Relaxed structures: amorphous SiO2/HfO2 with an oxide layer of 75% Ga and 25% Zr

Each slab has the added oxide between SiO2 below and HfO2 above. Learned potentials melted, quenched and relaxed it. DFT then relaxed only its middle, for up to 12 steps.

A slab (Ga6Hf24O109Si24Zr2), relaxed in r2SCAN:
165
Lattice="10.5 0 0 0 10.5 0 0 0 29" pbc="T T F"
O 3.696 0.195 5.457
O 1.957 2.213 5.495
O 0.95 10.071 5.544
O 6.264 9.827 5.657
O 7.103 7.134 5.831
O 8.821 9.131 5.84
Si 2.177 0.62 5.917
O 6.562 4.452 5.925
O 9.173 5.46 5.921
O 1.336 4.87 6.011
O 0.394 7.495 6.172
Si 5.102 0.3 6.314
O 3.919 3.954 6.27
Si 7.304 8.705 6.285
Si 10.387 9.056 6.328
O 5.554 1.892 6.433
Si 2.313 3.588 6.361
Si 7.601 5.665 6.368
Si 0.138 5.901 6.522
Si 5.445 3.518 6.728
O 2.238 0.575 7.526
O 4.855 10.169 7.798
O 2.057 3.175 7.909
O 6.982 8.707 7.899
O 10.259 9.547 7.871
O 7.612 5.646 7.99
O 0.058 5.784 8.136
O 5.776 3.847 8.318
Si 1.889 1.726 8.593
O 4.657 7.613 8.703
Si 5.565 8.991 8.664
O 0.335 1.472 8.99
Si 6.919 4.729 9.121
O 2.038 7.414 9.181
Si 10.296 10.442 9.199
Si 0.799 6.337 9.471
O 8.677 10.289 9.528
O 2.939 1.599 9.788
O 7.882 3.554 9.796
Si 3.499 7.472 9.894
O 1.466 4.968 10.023
O 6.176 9.614 10.062
O 7.655 7.647 10.191
O 6.32 5.503 10.41
Si 7.762 9.297 10.42
O 10.333 7.067 10.518
O 0.438 10.204 10.716
O 3.654 6.134 10.778
O 3.804 8.692 10.955
Si 7.983 2.619 11.132
Si 2.525 5.056 11.248
O 6.746 1.577 11.339
O 9.402 1.863 11.275
Si 2.977 2.128 11.312
Si 6.882 6.737 11.267
O 3.346 3.685 11.433
Si 0.168 0.974 11.776
O 1.488 1.902 11.887
O 8.473 9.195 11.899
Ga 9.608 7.754 11.991
O 4.128 1.347 12.081
O 5.794 7.431 12.244
O 8.127 6.245 12.296
O 7.893 3.632 12.395
Si 4.689 8.698 12.355
Si 5.669 1.093 12.49
O 1.669 5.474 12.497
O 5.665 9.974 12.657
O 10.412 0.476 13.267
Si 8.221 4.904 13.271
O 3.721 8.481 13.601
O 10.268 7.378 13.662
O 6.015 1.921 13.827
O 9.606 4.731 14.072
Ga 0.859 5.749 14.054
O 7.055 5.049 14.373
Si 0.252 0.271 14.841
O 2.448 6.363 14.915
O 1.655 9.982 15.007
Hf 6.056 3.302 15.225
O 1.192 4.198 15.155
O 4.84 5.059 15.179
Ga 9.547 8.134 15.265
Zr 2.679 8.297 15.339
O 9.502 9.918 15.409
Ga 9.937 3.39 15.495
Hf 6.114 6.598 15.508
O 0.351 1.709 15.642
O 4.171 2.705 15.812
O 8.057 2.824 15.831
Hf 2.999 4.551 15.906
O 7.942 7.411 15.876
O 0.623 7.673 16.122
O 4.694 7.863 16.067
O 10.149 3.667 17.336
O 6.015 3.462 17.356
O 6.178 6.052 17.448
Ga 7.83 2.141 17.587
O 2.558 3.375 17.586
O 3.05 5.82 17.555
O 2.643 8.42 17.628
O 2.664 0.836 17.662
O 6.227 0.993 17.694
Hf 4.378 2.135 17.816
O 9.537 6.132 17.797
O 9.461 1.183 17.916
Zr 0.894 2.087 17.88
Ga 7.937 7.229 17.966
Hf 4.483 7.423 18.116
Hf 0.608 7.471 18.094
O 9.269 8.558 18.223
O 6.474 8.389 18.319
O 7.946 3.442 19.024
Hf 6.202 4.649 19.08
Hf 9.663 4.622 19.098
Hf 2.637 9.968 19.149
Hf 2.651 4.654 19.224
Hf 6.064 10.127 19.216
Hf 9.686 10.2 19.246
O 4.427 3.528 19.327
O 0.901 8.929 19.433
O 0.9 3.501 19.471
O 4.335 8.883 19.462
O 0.929 0.865 19.618
O 4.382 0.854 19.607
O 7.788 6.026 19.611
O 1.015 6.059 19.568
O 4.492 6.054 19.653
O 7.853 0.404 19.759
O 2.654 4.866 21.316
O 6.155 4.865 21.312
O 9.651 4.864 21.315
O 2.646 10.115 21.316
O 6.151 10.116 21.316
O 9.649 10.115 21.317
O 2.655 2.143 21.516
O 6.156 2.144 21.513
O 9.654 2.143 21.514
O 2.654 7.394 21.51
O 6.152 7.393 21.507
O 9.654 7.393 21.51
Hf 0.903 1.031 21.802
Hf 4.406 1.033 21.8
Hf 7.904 1.031 21.802
Hf 0.904 6.282 21.797
Hf 4.403 6.282 21.796
Hf 7.903 6.281 21.795
Hf 2.655 3.617 22.902
Hf 6.156 3.62 22.9
Hf 9.654 3.617 22.902
Hf 2.652 8.869 22.9
Hf 6.152 8.866 22.899
Hf 9.652 8.867 22.9
O 0.903 2.471 23.33
O 4.407 2.473 23.327
O 7.904 2.474 23.327
O 0.904 4.912 23.27
O 4.406 4.913 23.269
O 7.903 4.916 23.273
O 0.902 7.722 23.322
O 4.403 7.721 23.323
O 7.901 7.723 23.319
O 0.9 10.163 23.274
O 4.4 10.164 23.272
O 7.901 10.164 23.277

A slab (Ga6Hf24O109Si24Zr2), relaxed in r2SCAN:
165
Lattice="10.5 0 0 0 10.5 0 0 0 29" pbc="T T F"
O 8.274 3.358 5.344
O 6.327 1.685 5.425
O 5.627 4.313 5.659
O 10.084 5.055 5.753
O 4.597 10.316 5.785
O 1.891 0.118 5.884
Si 6.782 3.162 5.916
O 0.167 2.249 6.058
Si 9.652 3.538 6.2
O 1.067 7.062 6.206
O 9.02 7.674 6.225
O 9.786 10.264 6.185
O 7.184 9.766 6.287
Si 5.993 0.391 6.353
O 3.271 8.268 6.425
O 3.303 5.57 6.5
Si 3.222 9.884 6.505
Si 0.534 0.724 6.587
Si 10.114 6.482 6.563
Si 8.67 9.215 6.716
Si 4.653 4.762 6.925
Si 2.508 6.942 6.917
O 6.888 3.154 7.544
O 4.352 3.371 7.761
O 9.363 3.619 7.783
O 5.704 0.952 7.877
O 5.41 5.811 7.891
O 3.261 10.345 8.057
O 0.81 0.624 8.217
O 9.987 6.098 8.155
Si 5.638 2.513 8.35
O 8.748 9.251 8.337
O 2.224 7.022 8.51
Si 9.175 4.836 8.822
O 6.569 7.898 8.835
Si 2.168 0.381 9.107
O 7.698 5.417 9.086
Si 6.348 6.304 9.091
Si 7.617 8.964 9.473
O 2.864 1.651 9.84
O 5.923 2.398 9.935
O 1.634 5.031 9.96
Si 1.935 6.62 10.009
O 6.942 10.351 9.975
O 9.611 4.317 10.277
O 1.889 9.891 10.339
O 5.692 6.214 10.571
O 0.785 7.562 10.639
Si 6.803 1.275 10.75
O 8.246 8.226 10.779
O 3.205 6.781 10.977
O 8.262 1.789 11.146
O 0.914 2.62 11.235
Si 1.536 4.23 11.338
Si 2.521 2.044 11.36
Si 1.073 8.98 11.394
Ga 9.491 3.019 11.503
O 3.025 3.578 11.689
Si 4.63 6.672 11.696
O 10.162 9.755 11.671
O 5.981 1.014 12.149
Si 8.882 8.864 12.114
O 0.702 4.979 12.432
O 4.836 8.148 12.408
O 2.909 1.118 12.588
O 1.862 8.77 12.771
O 7.747 9.682 12.897
O 4.667 5.684 12.953
O 9.495 7.74 13.105
Si 6.631 0.212 13.413
O 9.599 3.078 13.381
O 6.955 4.118 13.688
Si 4.892 8.438 14.002
Ga 0.311 4.384 14.118
Ga 1.932 7.758 14.226
O 5.382 9.975 14.168
Zr 3.501 2.074 14.29
Ga 8.001 2.797 14.264
O 1.897 5.944 14.419
O 7.214 1.208 14.507
O 1.92 3.166 14.496
Hf 5.704 5.246 14.572
O 5.982 7.401 14.634
O 9.493 5.766 14.714
Si 9.551 7.422 14.682
O 4.352 3.766 14.956
O 3.572 8.262 14.988
O 0.462 7.954 15.391
O 8.399 8.186 15.462
Hf 2.646 4.798 15.752
O 3.703 1.383 16.117
O 8.294 3.149 16.06
O 0.385 4.127 16.148
O 4.339 5.92 16.161
Ga 8.928 4.973 16.338
O 7.096 5.642 16.314
Ga 6.983 7.487 16.251
O 2.111 6.299 17.321
Hf 3.884 7.465 17.308
O 5.784 8.372 17.411
O 9.537 6.454 17.454
O 2.391 8.893 17.537
O 9.611 9.211 17.507
O 2.529 3.772 17.601
O 5.767 3.255 17.689
Zr 0.519 7.826 17.673
Hf 0.532 2.866 17.812
Hf 3.957 2.258 17.864
Hf 7.716 2.481 17.895
O 9.21 4.013 18.11
O 1.931 1.376 18.348
O 9.608 1.51 18.307
O 7.223 0.571 18.383
O 4.397 0.636 18.912
O 4.226 6.121 18.882
Hf 5.895 9.677 19.059
Hf 2.497 10.116 19.128
Hf 9.164 10.17 19.054
Hf 5.849 4.805 19.157
Hf 2.368 5.183 19.174
Hf 9.294 5.587 19.307
O 7.386 6.057 19.28
O 0.693 6.483 19.437
O 0.617 9.225 19.548
O 0.78 3.776 19.568
O 4.081 8.747 19.58
O 7.375 3.392 19.677
O 4.039 3.639 19.653
O 7.648 8.89 19.673
O 2.351 4.795 21.263
O 5.852 4.799 21.265
O 9.344 4.799 21.265
O 2.351 10.043 21.259
O 5.852 10.047 21.26
O 9.342 10.048 21.26
O 2.354 2.268 21.454
O 5.856 2.271 21.46
O 9.354 2.272 21.458
O 2.353 7.517 21.456
O 5.854 7.52 21.46
O 9.352 7.521 21.458
Hf 0.604 3.383 21.746
Hf 4.104 3.384 21.745
Hf 7.604 3.388 21.749
Hf 0.604 8.632 21.742
Hf 4.105 8.633 21.743
Hf 7.603 8.637 21.746
Hf 2.354 0.796 22.841
Hf 5.855 0.797 22.845
Hf 9.353 0.798 22.844
Hf 2.354 6.047 22.846
Hf 5.855 6.048 22.85
Hf 9.352 6.049 22.849
O 0.602 4.753 23.217
O 4.104 4.753 23.219
O 7.601 4.755 23.227
O 0.601 10.002 23.211
O 4.103 10.002 23.214
O 7.602 10.004 23.222
O 0.605 1.944 23.271
O 4.103 1.943 23.272
O 7.605 1.945 23.272
O 0.604 7.195 23.272
O 4.103 7.195 23.273
O 7.605 7.197 23.274

A slab (Ga6Hf24O109Si24Zr2), relaxed in r2SCAN:
165
Lattice="10.5 0 0 0 10.5 0 0 0 29" pbc="T T F"
O 10.432 10.447 5.089
O 2.629 0.649 5.189
O 0.204 5.222 5.187
O 7.85 9.579 5.212
O 2.8 4.302 5.306
O 0.784 2.546 5.367
O 5.471 4.987 5.418
O 8.093 5.905 5.378
O 9.876 7.841 5.54
O 6.049 7.687 5.571
O 5.212 10.276 5.585
Si 1.084 0.961 5.67
Si 1.238 4.073 5.768
Si 9.383 9.387 5.782
O 4.524 2.376 5.902
Si 6.55 6.152 5.885
Si 9.622 6.257 5.887
Si 4.257 4.004 6.001
Si 6.425 9.243 5.97
Si 4.026 0.804 6.058
O 1.032 0.646 7.258
O 1.184 4.244 7.38
O 9.28 9.691 7.387
O 6.723 6.075 7.479
O 9.85 6.064 7.506
O 3.598 0.367 7.591
O 4.113 4.438 7.559
O 6.734 9.429 7.572
Si 8.024 10.09 8.335
Si 2.177 0.593 8.38
O 7.815 1.216 8.426
Si 0.467 5.274 8.4
O 5.628 2.714 8.705
O 1.408 6.583 8.779
O 1.966 9.507 8.891
Si 4.665 3.964 9.013
Si 6.643 6.232 9.075
Si 6.959 2.121 9.426
O 1.991 1.698 9.54
O 6.089 7.665 9.517
Si 1.763 8.021 9.532
O 10.283 4.519 9.628
O 5.474 5.213 9.662
O 8.029 5.892 9.842
O 7.91 3.325 9.856
O 8.103 9.632 9.891
O 3.682 3.468 10.19
Si 8.818 4.562 10.333
O 3.111 7.607 10.3
O 0.594 8.285 10.637
O 6.614 1.165 10.698
Ga 4.79 7.507 10.704
Si 2.554 2.505 10.873
Si 7.375 10.312 11.189
O 1.685 3.587 11.723
O 2.944 1.291 11.913
O 9.023 4.405 11.912
O 6.277 9.351 11.875
Si 0.961 8.144 12.206
O 8.497 0.158 12.303
O 5.034 7.189 12.434
O 1.116 6.593 12.525
O 2.17 9.214 12.595
O 0.507 0.685 12.688
Ga 1.961 5.053 12.716
Si 2.094 0.322 12.937
Si 5.858 8.383 13.135
O 10.157 8.677 13.058
Si 9.782 10.254 13.17
O 6.894 2.194 13.543
Zr 8.335 3.62 13.59
O 7.207 7.79 13.858
O 2.861 5.326 14.183
O 5.027 9.196 14.238
O 2.431 0.582 14.486
O 7.72 5.248 14.46
O 9.709 2.763 14.655
O 5.048 3.618 14.703
O 9.528 10.4 14.783
Si 6.04 2.404 14.902
Si 6.995 6.58 14.96
O 5.022 1.193 15.434
O 5.455 6.428 15.358
Ga 3.171 1.601 15.749
Hf 4.058 4.998 15.669
Ga 5.587 9.903 15.76
O 7.257 2.736 15.966
Hf 9.109 1.557 16.106
O 2.706 3.321 16.06
O 7.392 10.321 16.146
O 7.811 7.2 16.243
Hf 9.046 8.913 16.239
O 0.012 2.355 17.406
O 2.9 5.464 17.418
O 10.404 7.94 17.437
O 9.758 10.39 17.364
O 5.335 4.602 17.486
O 5.318 9.341 17.493
O 2.642 1.344 17.579
Hf 1.669 3.527 17.806
O 2.573 8.754 17.85
O 5.621 1.634 18.044
O 8.13 1.711 17.971
O 7.994 5.149 18.014
O 0.434 5.156 17.963
Hf 1.639 6.934 18.104
O 7.945 8.675 18.102
Zr 6.889 3.415 18.193
Ga 7.329 6.871 18.173
Hf 7.031 0.024 18.292
Ga 1.997 10.379 18.448
O 5.753 6.937 19.135
O 3.178 3.468 19.227
Hf 4.402 5.198 19.197
Hf 4.328 8.647 19.194
Hf 9.719 1.669 19.307
Hf 9.604 8.703 19.345
Hf 9.525 5.104 19.416
Hf 4.336 1.812 19.497
O 3.22 6.914 19.462
O 8.562 3.339 19.695
O 0.61 10.372 19.674
O 3.382 10.472 19.703
O 0.667 3.193 19.764
O 5.678 3.531 19.815
O 8.528 6.928 19.775
O 0.568 7.073 19.78
O 5.81 10.306 19.848
O 8.514 10.466 19.793
O 4.702 5.468 21.344
O 4.759 8.528 21.271
O 10.077 5.149 21.426
O 10.031 1.544 21.477
O 2.025 8.655 21.511
O 10.005 8.662 21.47
O 4.837 1.69 21.568
O 2.103 5.193 21.57
O 2.042 1.537 21.656
Hf 1.202 3.401 21.798
Hf 0.996 6.856 21.816
Hf 6.029 10.35 21.804
O 7.297 4.894 21.86
Hf 0.914 10.352 21.88
Hf 6.238 6.72 21.987
O 7.273 8.746 22.031
O 7.348 1.262 22.456
Hf 6.149 3.199 22.946
Hf 3.512 8.628 22.925
Hf 8.876 5.08 23.044
Hf 3.632 5.329 23.079
Hf 8.934 8.421 23.082
Hf 3.564 1.442 23.177
Hf 9.109 1.742 23.177
O 2.788 3.406 23.248
O 10.373 3.405 23.323
O 10.182 6.832 23.386
O 2.369 6.946 23.414
O 4.861 7.158 23.361
O 4.807 10.165 23.373
O 7.742 6.772 23.505
O 2.258 10.289 23.487
O 9.781 10.316 23.53
O 7.96 3.352 23.886
O 5.32 4.685 23.865
O 5.09 2.132 24.185

A slab (Ga6Hf24O109Si24Zr2), relaxed in r2SCAN:
165
Lattice="10.5 0 0 0 10.5 0 0 0 29" pbc="T T F"
O 8.019 7.15 5.323
O 6.321 9.27 5.428
O 5.318 6.712 5.575
O 4.869 4.063 5.716
O 8.17 0.663 5.778
Si 6.573 7.713 5.901
O 5.598 1.404 5.95
O 0.346 6.641 5.97
O 3.066 2.214 6.128
Si 6.651 0.181 6.215
O 2.818 5.676 6.222
Si 4.449 5.534 6.316
O 0.367 1.914 6.367
Si 4.62 2.615 6.448
Si 9.285 6.987 6.362
O 8.524 3.012 6.548
Si 9.27 1.555 6.644
O 1.88 10.378 6.694
Si 1.857 1.486 6.925
Si 1.638 6.504 6.972
O 9.398 8.479 7.014
O 8.886 5.684 7.244
O 2.342 7.92 7.292
O 6.735 7.722 7.521
Si 8.494 4.187 7.66
O 6.513 10.289 7.813
O 4.791 5.529 7.911
Si 1.972 9.331 7.927
O 9.37 0.597 7.967
O 4.869 2.918 8.05
Si 9.541 9.507 8.27
O 7.057 4.287 8.361
O 1.124 5.967 8.439
O 2.27 1.735 8.513
Si 6.81 8.898 8.631
O 9.59 3.572 8.688
Si 5.484 4.293 8.705
O 0.569 9.319 8.763
O 3.149 9.835 8.919
O 8.332 9.071 9.274
O 5.619 8.783 9.675
Si 2.672 0.697 9.751
Si 1.269 5.909 10.052
Si 9.723 3.66 10.32
O 5.22 4.493 10.255
O 2.721 5.317 10.492
O 1.374 0.379 10.621
O 10.467 5.07 10.593
O 1.108 7.354 10.734
O 3.78 1.172 10.827
O 8.323 3.195 11.02
Si 4.222 5.413 11.132
Si 5.67 8.227 11.197
O 0.227 2.704 11.262
O 4.702 6.936 11.261
O 7.241 7.872 11.34
O 8.731 0.578 11.748
O 6.301 1.655 11.845
Ga 0.16 0.51 11.867
Si 7.844 1.985 12.032
Ga 8.369 9.064 12.057
O 10.233 9.166 12.058
Si 0.867 7.951 12.212
O 5.19 9.386 12.222
Zr 4.688 0.789 12.535
O 4.398 4.755 12.596
Si 0.727 3.088 12.787
O 2.212 8.637 12.752
O 1.992 4.045 12.859
O 0.151 6.901 13.194
O 0.95 1.536 13.341
O 8.088 2.309 13.592
Si 3.442 3.987 13.621
O 10.132 3.809 13.722
O 7.847 8.474 13.694
O 3.662 2.364 13.753
O 3.684 10.487 14.386
Ga 2.661 8.847 14.486
O 6.227 0.544 14.719
Ga 0.234 6.867 14.985
O 3.533 4.688 15.054
Si 8.238 8.851 15.149
O 9.003 10.325 15.118
Hf 2.294 1.323 15.179
Si 10.318 3.903 15.333
O 1.988 7.291 15.32
O 1.31 10.012 15.261
Zr 7.828 1.539 15.37
O 1.258 3.168 15.669
Ga 5.202 9.942 15.72
O 10.25 5.393 15.853
O 9.52 8.075 15.863
O 4.059 8.518 15.864
O 9.111 3.14 16.122
O 6.964 8.721 16.196
O 3.515 2.119 16.59
Ga 2.845 3.981 16.589
O 6.703 2.66 16.714
Hf 10.388 9.882 16.741
Hf 2.951 7.376 17.128
O 7.739 5.869 17.226
O 1.085 0.93 17.275
O 8.61 0.627 17.355
O 2.03 5.557 17.37
O 5.036 0.216 17.459
O 1.214 8.393 17.546
O 4.886 6.749 17.698
Hf 8.088 4.071 17.785
Hf 5.244 2.314 17.926
O 4.212 4.055 17.896
Hf 6.736 7.402 17.852
O 9.786 4.251 18.737
O 1.918 3.364 18.889
O 9.893 9.406 18.869
O 6.412 3.823 18.979
O 3.184 8.752 19.02
O 6.714 9.115 19.024
Hf 1.359 1.591 19.071
Hf 1.036 5.115 19.093
Hf 8.213 0.118 19.181
Hf 4.893 5.322 19.261
Hf 4.757 9.956 19.286
Hf 1.043 8.516 19.512
O 6.379 1.135 19.582
O 3.246 0.995 19.657
O 2.997 6.155 19.734
O 6.483 6.501 19.695
O 0.024 6.831 19.676
O 9.973 1.319 19.761
O 1.316 5.094 21.347
O 4.811 5.096 21.35
O 8.321 5.098 21.349
O 1.311 10.345 21.342
O 4.821 10.347 21.343
O 8.316 10.348 21.342
O 1.32 2.374 21.53
O 4.814 2.374 21.535
O 8.317 2.374 21.536
O 1.317 7.62 21.54
O 4.816 7.622 21.538
O 8.314 7.623 21.538
Hf 3.066 1.256 21.821
Hf 6.566 1.257 21.824
Hf 10.068 1.255 21.823
Hf 3.066 6.503 21.832
Hf 6.565 6.506 21.829
Hf 10.065 6.504 21.832
Hf 1.318 3.838 22.928
Hf 4.815 3.839 22.931
Hf 8.319 3.839 22.929
Hf 1.316 9.089 22.927
Hf 4.817 9.091 22.926
Hf 8.316 9.094 22.927
O 10.07 2.689 23.349
O 3.062 5.13 23.306
O 6.566 5.133 23.3
O 10.07 5.132 23.307
O 3.064 10.38 23.289
O 6.568 10.386 23.298
O 10.065 10.384 23.297
O 3.066 2.686 23.356
O 6.566 2.692 23.352
O 3.068 7.94 23.358
O 6.564 7.943 23.356
O 10.064 7.942 23.355

A slab (Ga6Hf24O109Si24Zr2), relaxed in r2SCAN:
165
Lattice="10.5 0 0 0 10.5 0 0 0 29" pbc="T T F"
O 5.676 0.878 5.266
O 5.989 3.707 5.399
O 4.788 8.552 5.482
O 7.83 5.786 5.674
O 5.156 6.067 6.029
Si 5.959 2.256 6.149
O -0.001 6.681 6.121
Si 5.198 10.013 6.085
Si 6.423 5.077 6.175
O 2.629 6.923 6.161
Si 4.192 7.309 6.388
O 2.158 2.069 6.543
O 1.403 4.589 6.538
Si 8.938 6.659 6.529
O 8.448 8.192 6.522
O 8.978 0.225 6.757
O 7.445 2.252 6.772
O 3.774 10.405 6.755
Si 1.363 6.176 6.861
O 10.113 2.678 7.064
O 6.44 9.789 7.107
O 4.737 2.256 7.249
Si 1.163 3.161 7.224
Si 3.377 1.341 7.338
Si 8.029 9.513 7.314
Si 8.837 1.728 7.369
O 6.666 4.734 7.769
O 8.926 6.031 8.039
O 4.245 7.67 7.986
O 1.363 6.406 8.489
O 6.693 7.176 8.61
Si 7.486 5.762 8.723
O 2.813 1.052 8.836
O 1.645 3.34 8.78
O 8.263 9.516 8.925
O 8.643 1.626 8.977
Si 5.213 7.354 9.226
Si 2.249 2.234 9.826
O 10.459 8.418 9.761
O 4.69 5.838 9.887
Si 1.016 7.152 9.871
Si 9.122 9.215 10.238
O 0.795 1.631 10.346
Si 9.646 1.657 10.318
O 7.848 5.602 10.327
O 2.382 7.933 10.28
O 5.199 8.429 10.429
O 3.392 3.257 10.452
O 0.48 5.938 10.802
O 9.346 0.165 10.946
Si 4.285 4.58 10.888
O 9.301 3.061 11.062
Ga 2.228 9.508 11.106
Ga 9.658 4.79 11.182
O 8.311 8.181 11.181
O 2.951 0.661 11.379
O 5.707 3.939 11.389
Si 7.792 6.743 11.639
Si 5.378 8.282 12.065
O 6.308 6.916 12.227
O 3.5 5.068 12.259
O 8.899 5.919 12.485
O 1.167 9.227 12.518
O 5.982 1.596 12.587
O 6.19 9.538 12.625
Si 6.125 3.187 12.761
O 3.941 8.139 12.781
Ga 2.732 1.096 13.113
O 7.568 3.604 13.296
O 2.518 2.834 13.424
Si 6.579 0.356 13.492
Si 3.42 4.149 13.61
O 8.122 0.528 13.846
O 5.002 3.673 13.908
Hf 2.252 8.272 13.864
O 1.043 6.642 14.13
Ga 9.709 6.343 14.242
O 2.638 10.399 14.437
O 9.59 4.57 14.742
O 5.663 0.381 14.849
Si 8.099 3.969 14.825
O 8.471 7.492 14.76
O 3.186 4.965 14.993
O 7.017 5.071 15.354
O 10.422 9.716 15.575
Hf 9.066 0.646 15.65
O 7.949 2.639 15.744
O 2.613 7.973 15.81
Zr 5.193 4.826 16.013
O 0.344 1.721 16.089
Hf 1.657 0.075 16.237
Zr 1.636 6.129 16.218
O 7.522 9.684 16.242
Si 6.034 10.362 16.351
O 10.381 6.852 16.625
Hf 8.56 7.835 16.71
O 4.987 9.292 16.887
O 4.778 6.355 17.024
O 6.024 1.084 17.428
O 2.65 1.251 17.412
O 1.479 4.381 17.491
O 8.722 1.115 17.609
Ga 0.347 2.838 17.654
O 5.754 3.91 17.668
Hf 7.47 2.733 17.945
O 9.207 3.821 17.938
O 1.901 9.362 17.947
Hf 3.866 8.145 18.022
O 7.939 6.52 18.089
O 2.349 6.755 18.093
O 9.427 9.065 18.055
Ga 0.505 8.325 18.686
O 0.468 1.567 19.008
Hf 2.305 0.635 19.316
Hf 5.509 5.415 19.26
Hf 9.103 5.38 19.309
Hf 9.017 0.154 19.374
Hf 1.889 5.275 19.381
O 0.224 6.697 19.448
O 4.962 7.248 19.366
Hf 5.57 0.547 19.48
O 7.294 1.737 19.635
O 3.909 9.598 19.611
O 3.973 1.653 19.725
O 7.307 4.469 19.794
O 3.781 4.578 19.766
O 7.292 9.671 19.833
O 0.297 4.226 19.917
O 0.353 9.665 19.979
O 2.082 0.268 21.508
O 5.582 0.272 21.509
O 9.075 0.273 21.509
O 2.083 5.518 21.507
O 5.581 5.521 21.507
O 9.074 5.522 21.508
O 2.087 2.992 21.699
O 5.587 2.995 21.705
O 9.086 2.996 21.705
O 2.088 8.243 21.7
O 5.588 8.245 21.705
O 9.085 8.247 21.705
Hf 0.337 4.109 21.991
Hf 3.837 4.11 21.991
Hf 7.335 4.112 21.994
Hf 0.337 9.359 21.992
Hf 3.838 9.359 21.993
Hf 7.336 9.362 21.996
Hf 2.087 1.523 23.091
Hf 5.587 1.524 23.094
Hf 9.086 1.526 23.094
Hf 2.087 6.772 23.09
Hf 5.587 6.772 23.093
Hf 9.086 6.775 23.093
O 0.334 0.23 23.461
O 3.837 0.229 23.464
O 7.332 0.233 23.469
O 0.339 2.671 23.518
O 3.835 2.671 23.518
O 7.338 2.674 23.52
O 0.334 5.479 23.459
O 3.836 5.478 23.463
O 7.332 5.482 23.466
O 0.339 7.92 23.517
O 3.836 7.92 23.519
O 7.338 7.923 23.52
